Relaxed structures: I41/amd Sn(100) on C2/m Ta2Te3(20-1)

8 cells of Sn(100) on 4 of Ta2Te3(20-1), with [010] along [1-32]; the film is strained by +1.2% and −4.0% in the plane and +1.2% along its normal. The learned potential PET-MAD placed the film on the substrate, for up to three pairs of terminations. DFT then relaxed up to 6 Å on each side of the interface, with the rest of the substrate held and the rest of the film rigid, and the same atoms of each slab alone.

The interface (Sn64Ta32Te48), relaxed in r2SCAN+rVV10:
144
Lattice="-5.2786 10.2702 0 -8.7977 -10.2702 0 0 0 38.4" pbc="T T F"
Te -8.797 -3.469 7.325
Te -5.278 -3.469 7.325
Te -7.037 6.801 7.325
Te -3.518 6.801 7.325
Te -10.561 -0.183 8.083
Te -7.042 -0.183 8.083
Te -3.523 -0.183 8.083
Te -5.283 10.087 8.083
Te -7.038 -7.047 8.163
Te -8.797 3.223 8.163
Te -5.278 3.224 8.163
Te -1.759 3.224 8.163
Ta -10.559 -4.421 9.271
Ta -7.04 -4.421 9.271
Ta -8.8 5.849 9.271
Ta -5.281 5.849 9.271
Ta -12.319 -1.868 9.621
Ta -8.8 -1.868 9.621
Ta -5.28 -1.868 9.621
Ta -1.762 -1.868 9.621
Ta -12.325 1.07 9.991
Ta -8.806 1.07 9.991
Ta -5.286 1.07 9.991
Ta -1.768 1.071 9.991
Ta -8.8 -6.638 10.305
Ta -10.559 3.633 10.305
Ta -7.04 3.633 10.305
Ta -3.521 3.633 10.305
Te -8.796 -4.027 11.409
Te -5.277 -4.027 11.409
Te -7.037 6.244 11.409
Te -3.518 6.244 11.409
Te -10.562 -0.616 11.526
Te -7.043 -0.615 11.526
Te -3.524 -0.615 11.526
Te -5.284 9.655 11.526
Te -7.038 -7.568 12.25
Te -8.798 2.702 12.25
Te -5.279 2.702 12.25
Te -1.759 2.702 12.25
Te -10.557 -3.085 14.671
Te -7.038 -3.085 14.671
Te -3.519 -3.085 14.671
Te -5.279 7.185 14.671
Te -8.798 -6.637 15.432
Te -12.318 0.204 15.377
Te -8.799 0.208 15.355
Te -5.281 0.2 15.362
Te -1.759 0.207 15.358
Te -10.566 3.635 15.424
Te -7.035 3.635 15.411
Te -3.513 3.642 15.421
Ta -8.796 -3.999 16.638
Ta -5.282 -3.997 16.632
Ta -7.035 6.271 16.63
Ta -3.518 6.271 16.633
Ta -10.531 -1.484 16.927
Ta -7.055 -1.478 16.921
Ta -3.501 -1.486 16.926
Ta -5.3 8.79 16.925
Ta -8.814 -8.756 17.241
Ta -10.541 1.512 17.236
Ta -7.053 1.515 17.226
Ta -3.517 1.511 17.223
Ta -10.56 -6.209 17.546
Ta -7.041 -6.202 17.544
Ta -8.795 4.061 17.522
Ta -5.282 4.065 17.525
Te -10.553 -3.59 18.765
Te -7.039 -3.577 18.768
Te -3.521 -3.598 18.757
Te -12.312 -0.182 18.76
Te -8.795 -0.152 18.797
Te -5.276 -0.171 18.759
Te -1.767 -0.143 18.79
Te -5.281 6.688 18.766
Te -8.793 -7.137 19.495
Te -7.035 3.148 19.475
Te -3.534 3.126 19.462
Te -10.546 3.151 19.465
Sn -12.227 -0.817 21.849
Sn -4.899 -0.649 21.941
Sn -3.775 -3.435 22.15
Sn -2.074 0.457 22.089
Sn -10.522 -3.272 22.18
Sn -7.648 -1.986 22.341
Sn -9.425 0.336 22.29
Sn -4.539 5.684 22.404
Sn -6.566 -4.692 22.519
Sn -6.186 8.071 22.491
Sn -9.424 -5.954 22.639
Sn -6.597 1.646 22.588
Sn -10.472 3.028 22.637
Sn -3.489 2.978 22.648
Sn -7.435 4.423 22.586
Sn -8.09 -8.525 22.713
Sn -4.043 -0.413 25.026
Sn -4.716 -3.792 25.11
Sn -9.729 -2.957 25.145
Sn -13.054 -1.21 25.11
Sn -6.882 -1.702 25.204
Sn -10.243 -0.021 25.16
Sn -1.145 0.856 25.174
Sn -3.727 6.101 25.226
Sn -10.606 -6.472 25.337
Sn -7.681 -5.146 25.27
Sn -7.474 1.212 25.347
Sn -4.678 2.49 25.348
Sn -9.317 3.561 25.337
Sn -6.494 4.853 25.335
Sn -7.172 7.77 25.268
Sn -6.882 -8.027 25.358
Sn -7.638 -8.295 28.22
Sn -9.885 -6.196 28.223
Sn -7.026 -4.913 28.223
Sn -4.166 -3.629 28.223
Sn -10.277 -3.16 28.22
Sn -7.418 -1.876 28.22
Sn -12.524 -1.061 28.223
Sn -4.559 -0.592 28.22
Sn -9.665 0.223 28.223
Sn -1.699 0.691 28.22
Sn -6.806 1.506 28.223
Sn -3.946 2.79 28.223
Sn -10.057 3.259 28.22
Sn -7.198 4.543 28.22
Sn -4.339 5.826 28.22
Sn -6.586 7.925 28.223
Sn -7.184 -8.138 31.174
Sn -10.323 -6.323 31.185
Sn -7.464 -5.039 31.185
Sn -4.604 -3.756 31.185
Sn -9.824 -3.003 31.174
Sn -6.965 -1.719 31.174
Sn -12.962 -1.188 31.185
Sn -4.105 -0.435 31.174
Sn -10.103 0.096 31.185
Sn -1.246 0.849 31.174
Sn -7.244 1.379 31.185
Sn -4.385 2.663 31.185
Sn -9.604 3.416 31.174
Sn -6.745 4.7 31.174
Sn -3.885 5.984 31.174
Sn -7.024 7.798 31.185

The strained slab of I41/amd Sn(100) alone (Sn64), relaxed in r2SCAN+rVV10:
64
Lattice="-5.2786 10.2702 0 -8.7977 -10.2702 0 0 0 22.4" pbc="T T F"
Sn -7.57 -8.237 6.754
Sn -9.979 -6.208 6.761
Sn -7.119 -4.924 6.76
Sn -4.26 -3.64 6.76
Sn -10.209 -3.102 6.754
Sn -7.35 -1.819 6.754
Sn -12.618 -1.072 6.76
Sn -4.491 -0.535 6.754
Sn -9.759 0.211 6.76
Sn -1.631 0.749 6.755
Sn -6.899 1.495 6.76
Sn -4.04 2.779 6.76
Sn -9.989 3.317 6.755
Sn -7.13 4.6 6.754
Sn -4.271 5.884 6.754
Sn -6.679 7.914 6.759
Sn -7.54 -8.225 9.678
Sn -10.01 -6.222 9.684
Sn -7.151 -4.938 9.683
Sn -4.292 -3.654 9.684
Sn -10.179 -3.09 9.678
Sn -7.32 -1.806 9.678
Sn -12.649 -1.087 9.683
Sn -4.461 -0.522 9.678
Sn -9.79 0.197 9.683
Sn -1.602 0.761 9.678
Sn -6.931 1.481 9.683
Sn -4.072 2.765 9.683
Sn -9.96 3.329 9.678
Sn -7.1 4.612 9.678
Sn -4.241 5.897 9.678
Sn -6.711 7.9 9.683
Sn -7.647 -8.282 12.682
Sn -9.894 -6.183 12.686
Sn -7.035 -4.899 12.686
Sn -4.176 -3.615 12.686
Sn -10.287 -3.147 12.682
Sn -7.427 -1.863 12.682
Sn -12.534 -1.048 12.686
Sn -4.568 -0.579 12.682
Sn -9.674 0.236 12.686
Sn -1.709 0.705 12.682
Sn -6.815 1.52 12.686
Sn -3.956 2.803 12.686
Sn -10.067 3.272 12.682
Sn -7.207 4.556 12.682
Sn -4.348 5.84 12.682
Sn -6.595 7.939 12.686
Sn -7.194 -8.124 15.636
Sn -10.332 -6.31 15.647
Sn -7.473 -5.026 15.647
Sn -4.614 -3.742 15.647
Sn -9.833 -2.989 15.636
Sn -6.974 -1.706 15.636
Sn -12.972 -1.175 15.647
Sn -4.115 -0.422 15.636
Sn -10.112 0.109 15.647
Sn -1.255 0.862 15.636
Sn -7.253 1.393 15.647
Sn -4.394 2.677 15.647
Sn -9.613 3.429 15.636
Sn -6.754 4.713 15.636
Sn -3.895 5.997 15.636
Sn -7.033 7.812 15.647
